Relaxed structures from a DFT study of Ir substituting for Al at the metastable form of the coincidence interface of IrAl(110) with O-terminated α-quartz SiO2(0001)

They can include metastable forms and reference structures, such as a clean host or a free molecule. Learned potentials proposed many of the starting structures, and made any amorphous part.

A slab (Al62Ir64O72Si30), relaxed in r2SCAN with the first 38 atoms held:
228
Lattice="0 8.4671 0 -14.9678 0 0 0 0 36.99" pbc="T T F"
Si -12.256 1.557 15.006
Si -9.775 5.786 15.06
Si -14.774 5.717 15.226
Si -7.332 1.705 15.258
Si -2.222 1.683 15.301
Si -4.748 5.97 15.283
O -13.635 0.93 15.491
O -1.036 4.882 15.821
O -11.019 5.281 15.92
O -5.954 1.797 16.132
O -8.52 5.962 16.1
O -3.39 6.124 16.163
O -8.517 1.455 16.341
O -11.308 1.643 16.339
O -3.344 1.231 16.429
O -0.981 1.627 16.401
O -5.862 5.511 16.428
O -13.757 5.891 16.5
Al -14.227 0.885 17.113
Al -2.142 5.131 17.144
Al -4.931 0.855 17.307
Al -7.631 5.021 17.32
Al -10.831 0.613 17.726
Al -10.921 5.033 17.654
Al -1.972 0.691 17.846
Al -7.91 0.736 17.88
Al -13.835 4.81 17.919
Ir -12.252 2.88 18.032
Al -4.904 4.964 17.968
Ir -9.26 7.102 18.038
Ir -6.34 2.924 18.108
Ir -0.523 2.973 18.095
Ir -9.247 3.054 18.079
Ir -3.344 3.057 18.126
Ir -12.515 7.248 18.087
Ir -3.443 7.165 18.106
Ir -0.326 7.245 18.101
Ir -6.288 7.28 18.102
O -8.825 2.95 6.507
O -11.392 7.23 6.535
O -6.111 7.23 6.503
O -13.98 2.892 6.639
O -3.605 3.048 6.624
O -1.386 7.302 6.614
O -4.644 2.225 7.546
O -7.115 6.48 7.522
O -9.701 2.215 7.647
O -12.213 6.388 7.642
O -2.299 6.429 7.619
O -14.85 2.11 7.75
Si -8.729 3.462 8.038
Si -6.169 7.694 8.049
Si -11.304 7.661 8.091
Si -13.9 3.358 8.186
Si -3.754 3.424 8.189
Si -1.387 7.648 8.194
O -6.81 0.612 8.5
O -9.347 4.846 8.513
O -12.013 0.505 8.649
O -14.56 4.717 8.692
O -4.457 4.766 8.683
O -2.09 0.484 8.781
O -7.456 3.127 8.974
O -9.993 7.357 8.986
O -12.624 3.03 9.114
O -5.002 7.323 9.1
O -0.148 7.266 9.152
O -2.621 3.028 9.269
Si -6.962 1.737 9.638
Si -9.467 5.978 9.652
Si -12.072 1.656 9.773
Si -14.563 5.89 9.798
Si -4.51 5.941 9.779
Si -2.113 1.629 9.909
O -10.604 1.928 10.39
O -5.557 2.004 10.4
O -13.078 6.161 10.364
O -8.035 6.236 10.364
O -3.054 6.183 10.439
O -0.651 1.86 10.548
O -8.054 1.228 10.712
O -10.539 5.473 10.751
O -13.094 1.181 10.94
O -0.587 5.446 11.009
O -5.549 5.53 10.95
O -3.147 1.18 11.079
Si -9.485 1.393 11.429
Si -11.977 5.677 11.45
Si -7.044 5.705 11.53
Si -4.631 1.499 11.629
Si -2.055 5.718 11.625
Si -14.515 1.445 11.659
O -9.9 8.418 12.017
O -12.431 4.272 12.089
O -7.539 4.276 12.091
O -5.273 0.187 12.31
O -2.618 4.384 12.343
O -0.014 0.11 12.436
O -9.354 2.457 12.635
O -11.878 6.803 12.601
O -14.395 2.653 12.722
O -1.997 6.886 12.737
O -4.546 2.647 12.766
O -7.025 6.763 12.759
Si -10.857 7.893 13.214
Si -13.339 3.731 13.31
Si -8.476 3.652 13.253
Si -6.181 7.951 13.444
Si -3.587 3.738 13.456
Si -1.027 7.921 13.505
O -11.646 0.684 13.802
O -9.444 4.783 13.837
O -14.136 4.961 13.962
O -7.189 0.518 14.159
O -1.986 0.582 14.169
O -4.54 4.838 14.159
O -12.412 3.055 14.429
O -9.993 7.245 14.399
O -7.553 3.094 14.463
O -2.669 3.042 14.599
O -5.19 7.35 14.589
O -0.245 7.177 14.691
Ir -9.373 0.671 20.047
Al -13.835 2.771 19.977
Al -10.835 2.799 20.022
Ir -12.357 4.909 20.047
Al -10.863 7.023 19.961
Al -1.87 7.027 20.029
Ir -12.335 0.68 20.076
Ir -6.379 0.695 20.109
Ir -3.387 0.689 20.079
Ir -0.397 0.721 20.084
Al -7.859 2.809 20.065
Al -4.869 2.788 20.083
Al -1.898 2.821 20.116
Ir -9.376 4.925 20.075
Ir -6.382 4.923 20.092
Ir -3.371 4.944 20.128
Ir -0.375 4.915 20.07
Al -13.87 7.049 20.099
Al -7.859 7.018 20.058
Al -4.877 7.05 20.111
Al -13.842 0.697 22.128
Al -10.874 0.685 22.131
Al -7.874 0.687 22.143
Al -1.89 0.694 22.13
Al -13.863 4.917 22.117
Al -10.851 4.923 22.123
Al -7.887 4.926 22.144
Al -4.881 4.928 22.149
Al -4.876 0.691 22.164
Ir -12.354 2.808 22.172
Ir -9.368 2.787 22.178
Ir -6.374 2.804 22.209
Ir -3.389 2.807 22.208
Ir -0.373 2.796 22.189
Al -1.866 4.929 22.154
Ir -12.352 7.02 22.177
Ir -9.377 7.044 22.179
Ir -6.38 7.032 22.206
Ir -3.373 7.038 22.209
Ir -0.39 7.049 22.179
Ir -0.38 4.915 24.248
Ir -12.354 0.683 24.266
Ir -9.372 0.681 24.276
Ir -6.377 0.676 24.28
Ir -3.376 0.688 24.271
Ir -0.38 0.68 24.253
Al -13.858 2.8 24.305
Al -10.861 2.795 24.297
Al -7.866 2.799 24.29
Al -4.874 2.798 24.345
Al -1.875 2.799 24.303
Ir -12.354 4.91 24.258
Ir -9.369 4.915 24.264
Ir -6.377 4.92 24.28
Ir -3.377 4.909 24.269
Al -13.871 7.033 24.286
Al -10.869 7.039 24.299
Al -7.883 7.039 24.3
Al -4.858 7.039 24.318
Al -1.869 7.038 24.317
Al -13.868 0.693 26.366
Al -10.862 0.683 26.441
Al -7.869 0.683 26.418
Al -4.903 0.689 26.407
Al -1.857 0.683 26.358
Ir -12.336 2.786 26.385
Ir -9.337 2.796 26.372
Ir -6.405 2.799 26.401
Ir -3.373 2.779 26.406
Ir -0.377 2.817 26.367
Al -13.838 4.911 26.367
Al -10.872 4.921 26.379
Al -7.878 4.928 26.394
Al -4.868 4.918 26.377
Al -1.891 4.924 26.355
Ir -12.383 7.043 26.367
Ir -9.384 7.048 26.379
Ir -6.378 7.046 26.382
Ir -0.357 7.021 26.39
Ir -3.375 7.052 26.375
Ir -3.375 0.628 28.404
Ir -0.416 0.751 28.372
Ir -12.393 4.862 28.429
Ir -0.386 4.874 28.368
Ir -9.361 5.009 28.413
Ir -6.396 4.967 28.407
Ir -3.34 4.967 28.366
Ir -9.373 0.595 28.512
Ir -6.35 0.646 28.522
Ir -12.39 0.75 28.486
Al -13.941 2.79 28.619
Al -10.759 2.87 28.559
Al -4.813 2.883 28.569
Al -10.989 6.975 28.559
Al -4.814 6.968 28.552
Al -7.844 7.059 28.628
Ir -7.902 2.773 28.824
Ir -13.952 7.107 28.803
Ir -1.695 7.052 29.128
Ir -1.963 2.804 29.21
Al -10.901 0.686 30.372
Al -4.841 0.684 30.42
Al -1.884 0.684 30.424
Al -7.873 4.576 30.356
Al -1.926 4.928 30.392
Al -13.859 5.331 30.375

A slab (Al62Ir64O72Si30), relaxed in r2SCAN with the first 38 atoms held:
228
Lattice="0 8.4671 0 -14.9678 0 0 0 0 36.99" pbc="T T F"
Si -12.256 1.557 15.006
Si -9.775 5.786 15.06
Si -14.774 5.717 15.226
Si -7.332 1.705 15.258
Si -2.222 1.683 15.301
Si -4.748 5.97 15.283
O -13.635 0.93 15.491
O -1.036 4.882 15.821
O -11.019 5.281 15.92
O -5.954 1.797 16.132
O -8.52 5.962 16.1
O -3.39 6.124 16.163
O -8.517 1.455 16.341
O -11.308 1.643 16.339
O -3.344 1.231 16.429
O -0.981 1.627 16.401
O -5.862 5.511 16.428
O -13.757 5.891 16.5
Al -14.227 0.885 17.113
Al -2.142 5.131 17.144
Al -4.931 0.855 17.307
Al -7.631 5.021 17.32
Al -10.831 0.613 17.726
Al -10.921 5.033 17.654
Al -1.972 0.691 17.846
Al -7.91 0.736 17.88
Al -13.835 4.81 17.919
Ir -12.252 2.88 18.032
Al -4.904 4.964 17.968
Ir -9.26 7.102 18.038
Ir -6.34 2.924 18.108
Ir -0.523 2.973 18.095
Ir -9.247 3.054 18.079
Ir -3.344 3.057 18.126
Ir -12.515 7.248 18.087
Ir -3.443 7.165 18.106
Ir -0.326 7.245 18.101
Ir -6.288 7.28 18.102
O -8.825 2.951 6.509
O -11.392 7.231 6.537
O -6.11 7.23 6.505
O -13.982 2.891 6.641
O -3.605 3.048 6.626
O -1.386 7.302 6.616
O -4.646 2.225 7.548
O -7.115 6.479 7.523
O -9.7 2.214 7.65
O -12.213 6.389 7.644
O -2.299 6.43 7.621
O -14.849 2.109 7.753
Si -8.729 3.461 8.04
Si -11.304 7.661 8.093
Si -6.17 7.694 8.052
Si -13.9 3.359 8.187
Si -3.755 3.424 8.191
Si -1.387 7.648 8.195
O -6.811 0.611 8.503
O -9.349 4.845 8.516
O -12.013 0.504 8.653
O -14.558 4.718 8.692
O -4.457 4.766 8.685
O -2.09 0.484 8.782
O -7.456 3.127 8.976
O -9.992 7.358 8.987
O -12.622 3.031 9.113
O -5.003 7.323 9.103
O -0.148 7.266 9.153
O -2.622 3.027 9.271
Si -6.963 1.736 9.641
Si -9.466 5.978 9.654
Si -12.071 1.657 9.775
Si -14.563 5.89 9.799
Si -4.51 5.941 9.781
Si -2.113 1.629 9.911
O -10.603 1.93 10.391
O -5.556 2.004 10.401
O -13.078 6.162 10.366
O -8.034 6.236 10.365
O -3.054 6.183 10.44
O -0.651 1.861 10.55
O -8.053 1.229 10.716
O -10.538 5.475 10.754
O -13.094 1.184 10.942
O -0.587 5.445 11.009
O -5.549 5.529 10.953
O -3.147 1.179 11.081
Si -9.485 1.392 11.431
Si -11.977 5.678 11.452
Si -7.044 5.704 11.532
Si -4.631 1.499 11.631
Si -2.054 5.718 11.626
Si -14.516 1.446 11.66
O -9.902 8.417 12.017
O -12.431 4.271 12.089
O -7.54 4.275 12.091
O -5.274 0.186 12.31
O -2.618 4.384 12.343
O -0.013 0.11 12.437
O -9.354 2.455 12.638
O -11.879 6.802 12.604
O -14.397 2.654 12.724
O -1.996 6.886 12.737
O -4.546 2.646 12.768
O -7.026 6.761 12.761
Si -10.858 7.892 13.214
Si -13.339 3.732 13.31
Si -8.477 3.652 13.254
Si -6.182 7.95 13.445
Si -3.587 3.738 13.456
Si -1.027 7.921 13.506
O -11.646 0.684 13.802
O -9.444 4.783 13.837
O -14.135 4.962 13.961
O -7.189 0.519 14.159
O -1.985 0.582 14.168
O -4.539 4.839 14.159
O -12.412 3.055 14.429
O -9.993 7.245 14.399
O -7.553 3.095 14.464
O -2.668 3.043 14.6
O -5.19 7.35 14.589
O -0.245 7.177 14.692
Ir -9.376 0.67 20.045
Al -13.835 2.769 19.979
Al -10.838 2.796 20.023
Ir -12.36 4.907 20.049
Al -10.864 7.021 19.958
Al -1.869 7.024 20.029
Ir -12.338 0.679 20.076
Ir -6.379 0.694 20.104
Ir -3.383 0.685 20.082
Ir -0.397 0.718 20.093
Al -7.861 2.807 20.062
Al -4.868 2.785 20.081
Al -1.896 2.817 20.116
Ir -9.379 4.923 20.074
Ir -6.383 4.921 20.087
Ir -3.367 4.941 20.131
Ir -0.374 4.912 20.079
Al -13.87 7.046 20.099
Al -7.861 7.015 20.054
Al -4.876 7.047 20.109
Al -13.84 0.696 22.134
Al -10.879 0.683 22.128
Al -7.878 0.685 22.133
Al -1.887 0.693 22.138
Al -13.862 4.912 22.125
Al -10.853 4.918 22.123
Al -7.892 4.922 22.14
Al -4.882 4.924 22.144
Al -4.876 0.689 22.155
Ir -12.357 2.805 22.174
Ir -9.371 2.783 22.179
Ir -6.377 2.803 22.198
Ir -3.386 2.803 22.21
Ir -0.376 2.794 22.206
Al -1.865 4.923 22.163
Ir -12.352 7.016 22.172
Ir -9.381 7.04 22.176
Ir -6.384 7.03 22.192
Ir -3.369 7.034 22.21
Ir -0.39 7.045 22.19
Ir -12.355 0.679 24.265
Ir -9.376 0.674 24.271
Ir -6.382 0.67 24.255
Ir -3.378 0.674 24.274
Ir -0.379 0.676 24.278
Al -13.857 2.797 24.312
Al -10.858 2.792 24.301
Al -7.864 2.799 24.289
Al -4.883 2.795 24.322
Al -1.889 2.797 24.316
Ir -12.354 4.905 24.258
Ir -9.373 4.912 24.269
Ir -6.382 4.92 24.259
Ir -3.379 4.911 24.273
Ir -0.38 4.914 24.278
Al -13.85 7.03 24.271
Al -10.868 7.033 24.295
Al -7.889 7.032 24.292
Al -4.878 7.031 24.293
Al -1.871 7.032 24.322
Al -13.849 0.692 26.398
Al -10.852 0.689 26.443
Al -7.871 0.678 26.382
Al -4.914 0.69 26.37
Al -1.866 0.682 26.384
Ir -12.342 2.781 26.373
Ir -9.333 2.794 26.377
Ir -6.398 2.793 26.367
Ir -3.392 2.792 26.403
Ir -0.409 2.805 26.407
Al -13.825 4.903 26.383
Al -10.869 4.911 26.395
Al -7.869 4.921 26.392
Al -4.884 4.906 26.361
Al -1.909 4.919 26.392
Ir -12.374 7.044 26.357
Ir -9.39 7.044 26.388
Ir -6.383 7.033 26.352
Ir -3.386 7.043 26.368
Ir -0.338 7.021 26.392
Ir -6.364 0.596 28.434
Ir -3.413 0.603 28.39
Ir -0.407 0.695 28.444
Ir -12.395 4.809 28.443
Ir -0.378 4.909 28.414
Ir -9.328 4.972 28.423
Ir -6.36 5.011 28.401
Ir -3.417 5.027 28.429
Ir -9.324 0.657 28.5
Ir -12.336 0.797 28.501
Al -13.918 2.775 28.608
Al -10.741 2.875 28.566
Al -10.994 6.959 28.559
Al -4.9 7.029 28.627
Al -1.817 7.042 28.555
Al -7.874 7.055 28.627
Ir -7.738 2.784 28.848
Ir -4.908 2.845 28.835
Ir -2.013 2.824 28.848
Ir -13.805 7.104 28.799
Al -10.825 0.671 30.373
Al -1.931 0.989 30.395
Al -4.923 1.07 30.421
Al -7.828 4.576 30.378
Al -1.922 4.63 30.399
Al -13.845 5.367 30.404

A slab (Al62Ir64O72Si30), relaxed in r2SCAN with the first 38 atoms held:
228
Lattice="0 8.4671 0 -14.9678 0 0 0 0 36.99" pbc="T T F"
Si -12.256 1.557 15.006
Si -9.775 5.786 15.06
Si -14.774 5.717 15.226
Si -7.332 1.705 15.258
Si -2.222 1.683 15.301
Si -4.748 5.97 15.283
O -13.635 0.93 15.491
O -1.036 4.882 15.821
O -11.019 5.281 15.92
O -5.954 1.797 16.132
O -8.52 5.962 16.1
O -3.39 6.124 16.163
O -8.517 1.455 16.341
O -11.308 1.643 16.339
O -3.344 1.231 16.429
O -0.981 1.627 16.401
O -5.862 5.511 16.428
O -13.757 5.891 16.5
Al -14.227 0.885 17.113
Al -2.142 5.131 17.144
Al -4.931 0.855 17.307
Al -7.631 5.021 17.32
Al -10.831 0.613 17.726
Al -10.921 5.033 17.654
Al -1.972 0.691 17.846
Al -7.91 0.736 17.88
Al -13.835 4.81 17.919
Ir -12.252 2.88 18.032
Al -4.904 4.964 17.968
Ir -9.26 7.102 18.038
Ir -6.34 2.924 18.108
Ir -0.523 2.973 18.095
Ir -9.247 3.054 18.079
Ir -3.344 3.057 18.126
Ir -12.515 7.248 18.087
Ir -3.443 7.165 18.106
Ir -0.326 7.245 18.101
Ir -6.288 7.28 18.102
O -8.826 2.951 6.511
O -11.393 7.229 6.539
O -6.11 7.23 6.506
O -13.982 2.892 6.643
O -3.604 3.05 6.626
O -1.387 7.301 6.618
O -4.644 2.227 7.546
O -7.116 6.482 7.525
O -12.214 6.388 7.646
O -2.3 6.429 7.622
O -9.701 2.215 7.652
O -14.851 2.11 7.753
Si -8.73 3.463 8.042
Si -11.305 7.661 8.095
Si -6.169 7.695 8.052
Si -13.902 3.359 8.19
Si -3.754 3.425 8.191
Si -1.388 7.648 8.197
O -6.808 0.615 8.501
O -9.348 4.848 8.515
O -12.014 0.506 8.652
O -14.561 4.718 8.695
O -4.458 4.766 8.686
O -2.092 0.484 8.783
O -7.457 3.129 8.978
O -9.994 7.359 8.99
O -12.625 3.03 9.117
O -5.003 7.324 9.104
O -0.15 7.266 9.156
O -2.622 3.028 9.272
Si -6.963 1.738 9.641
Si -9.467 5.979 9.655
Si -12.073 1.657 9.776
Si -14.564 5.89 9.801
Si -4.511 5.942 9.782
Si -2.114 1.63 9.911
O -10.605 1.929 10.392
O -5.558 2.005 10.403
O -13.079 6.162 10.367
O -8.035 6.237 10.366
O -3.054 6.184 10.441
O -0.651 1.86 10.549
O -8.054 1.227 10.713
O -10.539 5.473 10.754
O -13.094 1.181 10.943
O -0.588 5.445 11.013
O -5.549 5.53 10.954
O -3.148 1.18 11.082
Si -9.486 1.391 11.431
Si -11.978 5.677 11.452
Si -7.044 5.704 11.533
Si -4.632 1.498 11.632
Si -2.055 5.717 11.627
Si -14.517 1.445 11.661
O -9.902 8.416 12.017
O -12.433 4.271 12.089
O -7.54 4.274 12.092
O -5.274 0.185 12.309
O -2.62 4.382 12.342
O -0.016 0.108 12.436
O -9.353 2.454 12.638
O -11.879 6.801 12.605
O -14.397 2.652 12.725
O -1.999 6.883 12.741
O -4.548 2.644 12.771
O -7.026 6.76 12.763
Si -10.858 7.892 13.215
Si -13.34 3.731 13.31
Si -8.477 3.651 13.255
Si -6.182 7.95 13.445
Si -3.587 3.737 13.457
Si -1.028 7.92 13.506
O -11.647 0.684 13.802
O -9.444 4.783 13.837
O -14.137 4.961 13.961
O -7.189 0.519 14.159
O -1.987 0.582 14.169
O -4.54 4.838 14.159
O -12.412 3.055 14.429
O -9.993 7.245 14.4
O -7.553 3.095 14.464
O -2.668 3.043 14.601
O -5.19 7.351 14.59
O -0.246 7.177 14.693
Ir -9.372 0.672 20.045
Al -13.835 2.771 19.976
Al -10.836 2.8 20.019
Ir -12.359 4.91 20.043
Al -10.863 7.023 19.957
Al -1.871 7.026 20.03
Ir -12.337 0.682 20.071
Ir -6.376 0.696 20.109
Ir -3.385 0.688 20.085
Ir -0.399 0.72 20.091
Al -7.858 2.81 20.063
Al -4.868 2.788 20.083
Al -1.898 2.82 20.117
Ir -9.374 4.925 20.073
Ir -6.381 4.923 20.092
Ir -3.37 4.943 20.135
Ir -0.377 4.914 20.077
Al -13.871 7.049 20.096
Al -7.858 7.018 20.053
Al -4.876 7.05 20.112
Al -13.842 0.699 22.127
Al -10.875 0.688 22.123
Al -7.874 0.69 22.138
Al -1.889 0.696 22.141
Al -13.862 4.918 22.119
Al -10.852 4.925 22.115
Al -7.889 4.926 22.143
Al -4.876 0.692 22.166
Ir -12.356 2.811 22.164
Ir -9.37 2.789 22.173
Ir -6.373 2.806 22.206
Ir -3.389 2.806 22.216
Ir -0.376 2.798 22.2
Al -4.882 4.928 22.153
Al -1.866 4.927 22.166
Ir -12.352 7.022 22.162
Ir -9.374 7.045 22.173
Ir -6.384 7.033 22.203
Ir -3.37 7.039 22.215
Ir -0.39 7.049 22.188
Ir -12.355 0.688 24.244
Ir -12.355 4.914 24.239
Ir -9.371 0.688 24.266
Ir -6.382 0.681 24.275
Ir -3.378 0.681 24.291
Ir -0.378 0.682 24.274
Al -13.849 2.804 24.302
Al -10.866 2.801 24.295
Al -7.874 2.803 24.284
Al -4.878 2.801 24.34
Al -1.881 2.801 24.303
Ir -9.374 4.911 24.258
Ir -6.381 4.921 24.278
Ir -3.381 4.915 24.284
Ir -0.375 4.92 24.274
Al -13.841 7.036 24.274
Al -10.863 7.041 24.273
Al -7.897 7.039 24.308
Al -4.882 7.039 24.295
Al -1.865 7.038 24.321
Ir -12.347 7.05 26.331
Al -13.845 0.694 26.382
Al -10.862 0.704 26.403
Al -7.87 0.68 26.412
Al -4.918 0.704 26.404
Al -1.849 0.681 26.397
Ir -12.357 2.8 26.357
Ir -9.332 2.811 26.37
Ir -6.406 2.807 26.391
Ir -3.36 2.794 26.424
Ir -0.404 2.819 26.392
Al -13.804 4.92 26.387
Al -10.881 4.917 26.38
Al -7.89 4.943 26.396
Al -4.883 4.915 26.39
Al -1.891 4.934 26.387
Ir -9.407 7.046 26.371
Ir -0.336 7.027 26.381
Ir -6.374 7.052 26.371
Ir -3.395 7.05 26.368
Ir -9.379 0.631 28.437
Ir -3.405 0.635 28.428
Ir -12.351 0.857 28.439
Ir -9.387 5.001 28.412
Ir -6.414 4.993 28.415
Ir -3.36 4.991 28.432
Ir -0.356 4.984 28.416
Ir -6.334 0.645 28.522
Ir -0.378 0.596 28.45
Ir -12.367 4.735 28.463
Al -1.861 7.037 28.539
Al -14.01 2.771 28.628
Al -4.926 2.893 28.566
Al -4.899 6.978 28.573
Al -7.903 7.072 28.608
Al -10.68 2.825 28.652
Ir -7.908 2.766 28.815
Ir -1.858 2.792 28.846
Ir -11.045 7.006 28.809
Ir -13.66 7.07 28.78
Al -10.898 0.296 30.385
Al -1.938 0.982 30.409
Al -7.892 4.557 30.355
Al -1.877 4.616 30.375
Al -13.779 5.375 30.427
Al -4.857 0.661 30.482

A slab (Al62Ir64O72Si30), relaxed in r2SCAN with the first 38 atoms held:
228
Lattice="0 8.4671 0 -14.9678 0 0 0 0 36.99" pbc="T T F"
Si -12.256 1.557 15.006
Si -9.775 5.786 15.06
Si -14.774 5.717 15.226
Si -7.332 1.705 15.258
Si -2.222 1.683 15.301
Si -4.748 5.97 15.283
O -13.635 0.93 15.491
O -1.036 4.882 15.821
O -11.019 5.281 15.92
O -5.954 1.797 16.132
O -8.52 5.962 16.1
O -3.39 6.124 16.163
O -8.517 1.455 16.341
O -11.308 1.643 16.339
O -3.344 1.231 16.429
O -0.981 1.627 16.401
O -5.862 5.511 16.428
O -13.757 5.891 16.5
Al -14.227 0.885 17.113
Al -2.142 5.131 17.144
Al -4.931 0.855 17.307
Al -7.631 5.021 17.32
Al -10.831 0.613 17.726
Al -10.921 5.033 17.654
Al -1.972 0.691 17.846
Al -7.91 0.736 17.88
Al -13.835 4.81 17.919
Ir -12.252 2.88 18.032
Al -4.904 4.964 17.968
Ir -9.26 7.102 18.038
Ir -6.34 2.924 18.108
Ir -0.523 2.973 18.095
Ir -9.247 3.054 18.079
Ir -3.344 3.057 18.126
Ir -12.515 7.248 18.087
Ir -3.443 7.165 18.106
Ir -0.326 7.245 18.101
Ir -6.288 7.28 18.102
O -8.825 2.951 6.512
O -11.392 7.231 6.54
O -6.109 7.23 6.507
O -13.981 2.892 6.643
O -3.602 3.051 6.628
O -1.386 7.3 6.619
O -4.642 2.227 7.547
O -7.116 6.482 7.525
O -12.213 6.389 7.647
O -2.3 6.429 7.623
O -9.701 2.215 7.652
O -14.85 2.11 7.755
Si -8.73 3.462 8.043
Si -11.304 7.662 8.096
Si -6.169 7.695 8.053
Si -13.901 3.359 8.19
Si -3.753 3.425 8.193
Si -1.388 7.648 8.198
O -6.808 0.614 8.502
O -9.348 4.848 8.517
O -12.014 0.505 8.654
O -14.56 4.718 8.695
O -4.459 4.765 8.688
O -2.092 0.484 8.783
O -7.457 3.128 8.98
O -9.993 7.359 8.99
O -12.624 3.031 9.118
O -5.004 7.324 9.106
O -0.15 7.266 9.158
O -2.622 3.028 9.274
Si -6.963 1.737 9.642
Si -9.467 5.979 9.656
Si -12.072 1.658 9.777
Si -14.563 5.89 9.801
Si -4.51 5.941 9.784
Si -2.113 1.629 9.912
O -10.603 1.93 10.393
O -5.557 2.005 10.404
O -13.078 6.162 10.368
O -8.034 6.237 10.367
O -3.053 6.183 10.441
O -0.651 1.858 10.55
O -8.053 1.226 10.715
O -10.538 5.474 10.756
O -13.093 1.183 10.945
O -0.587 5.444 11.013
O -5.548 5.53 10.956
O -3.147 1.179 11.083
Si -9.485 1.391 11.432
Si -11.977 5.677 11.453
Si -7.044 5.704 11.534
Si -4.631 1.498 11.632
Si -2.055 5.717 11.627
Si -14.516 1.445 11.662
O -9.903 8.416 12.017
O -12.432 4.27 12.089
O -7.54 4.274 12.092
O -5.274 0.184 12.31
O -2.619 4.383 12.344
O -0.013 0.109 12.438
O -9.353 2.453 12.64
O -11.88 6.801 12.606
O -14.398 2.654 12.725
O -1.998 6.884 12.739
O -4.547 2.644 12.771
O -7.026 6.76 12.764
Si -10.858 7.892 13.215
Si -13.34 3.731 13.311
Si -8.477 3.651 13.255
Si -6.182 7.95 13.446
Si -3.587 3.737 13.457
Si -1.028 7.921 13.507
O -11.646 0.685 13.802
O -9.445 4.783 13.837
O -14.136 4.962 13.961
O -7.189 0.519 14.159
O -1.987 0.582 14.168
O -4.541 4.838 14.159
O -12.413 3.056 14.43
O -9.993 7.246 14.4
O -7.552 3.096 14.465
O -2.668 3.043 14.601
O -5.19 7.351 14.591
O -0.246 7.177 14.694
Ir -9.372 0.672 20.041
Al -13.836 2.771 19.975
Al -10.837 2.798 20.02
Ir -12.36 4.91 20.045
Al -10.863 7.023 19.957
Al -1.871 7.026 20.029
Ir -12.34 0.68 20.073
Ir -6.375 0.696 20.108
Ir -3.384 0.688 20.086
Ir -0.4 0.72 20.093
Al -7.858 2.81 20.062
Al -4.867 2.788 20.085
Al -1.897 2.821 20.119
Ir -9.375 4.926 20.069
Ir -6.379 4.923 20.093
Ir -3.37 4.943 20.135
Ir -0.376 4.914 20.079
Al -13.872 7.048 20.098
Al -7.859 7.018 20.053
Al -4.875 7.05 20.111
Al -13.843 0.698 22.131
Al -10.876 0.688 22.12
Al -7.874 0.689 22.134
Al -1.89 0.697 22.142
Al -13.862 4.918 22.121
Al -10.851 4.923 22.114
Al -7.889 4.925 22.139
Al -4.875 0.693 22.167
Ir -12.36 2.81 22.165
Ir -9.366 2.789 22.166
Ir -6.375 2.805 22.21
Ir -3.389 2.807 22.218
Ir -0.374 2.798 22.205
Al -4.881 4.927 22.154
Al -1.866 4.927 22.165
Ir -12.351 7.022 22.167
Ir -9.377 7.045 22.169
Ir -6.381 7.033 22.201
Ir -3.37 7.039 22.216
Ir -0.392 7.049 22.189
Ir -12.353 4.915 24.246
Ir -9.367 4.915 24.247
Ir -12.354 0.682 24.254
Ir -9.371 0.684 24.253
Ir -6.383 0.678 24.279
Ir -3.38 0.685 24.291
Ir -0.38 0.679 24.277
Al -13.846 2.803 24.318
Al -10.861 2.799 24.273
Al -7.88 2.802 24.294
Al -4.884 2.8 24.343
Al -1.875 2.802 24.302
Ir -6.381 4.921 24.283
Ir -3.38 4.915 24.286
Ir -0.377 4.922 24.275
Al -13.848 7.036 24.27
Al -10.862 7.038 24.29
Al -7.893 7.039 24.291
Al -4.875 7.039 24.299
Al -1.87 7.038 24.323
Al -13.846 0.709 26.379
Al -10.849 0.682 26.394
Al -7.883 0.696 26.405
Al -4.921 0.705 26.412
Al -1.86 0.681 26.394
Ir -12.317 2.799 26.361
Ir -9.371 2.814 26.357
Ir -6.408 2.805 26.402
Ir -3.358 2.796 26.416
Ir -0.409 2.82 26.4
Al -13.81 4.906 26.381
Al -10.865 4.934 26.365
Al -7.891 4.929 26.396
Al -4.884 4.917 26.391
Al -1.892 4.937 26.392
Ir -12.379 7.042 26.354
Ir -9.371 7.042 26.357
Ir -0.337 7.026 26.395
Ir -6.378 7.051 26.374
Ir -3.393 7.056 26.375
Ir -9.375 0.546 28.445
Ir -3.42 0.609 28.442
Ir -0.391 0.689 28.428
Ir -12.331 0.773 28.415
Ir -12.341 4.834 28.427
Ir -6.418 4.942 28.424
Ir -0.35 4.921 28.416
Ir -3.373 5.035 28.433
Ir -9.376 5.078 28.418
Ir -6.374 0.705 28.527
Al -13.86 2.78 28.579
Al -4.848 2.891 28.558
Al -11.043 7.022 28.637
Al -4.934 6.987 28.567
Al -1.791 7.046 28.561
Al -7.827 7.068 28.643
Ir -10.682 2.837 28.827
Ir -8.042 2.788 28.823
Ir -1.922 2.804 28.842
Ir -13.783 7.11 28.785
Al -1.925 0.998 30.405
Al -10.829 1.075 30.396
Al -7.923 4.561 30.377
Al -1.899 4.623 30.372
Al -13.787 5.375 30.389
Al -4.895 0.652 30.472
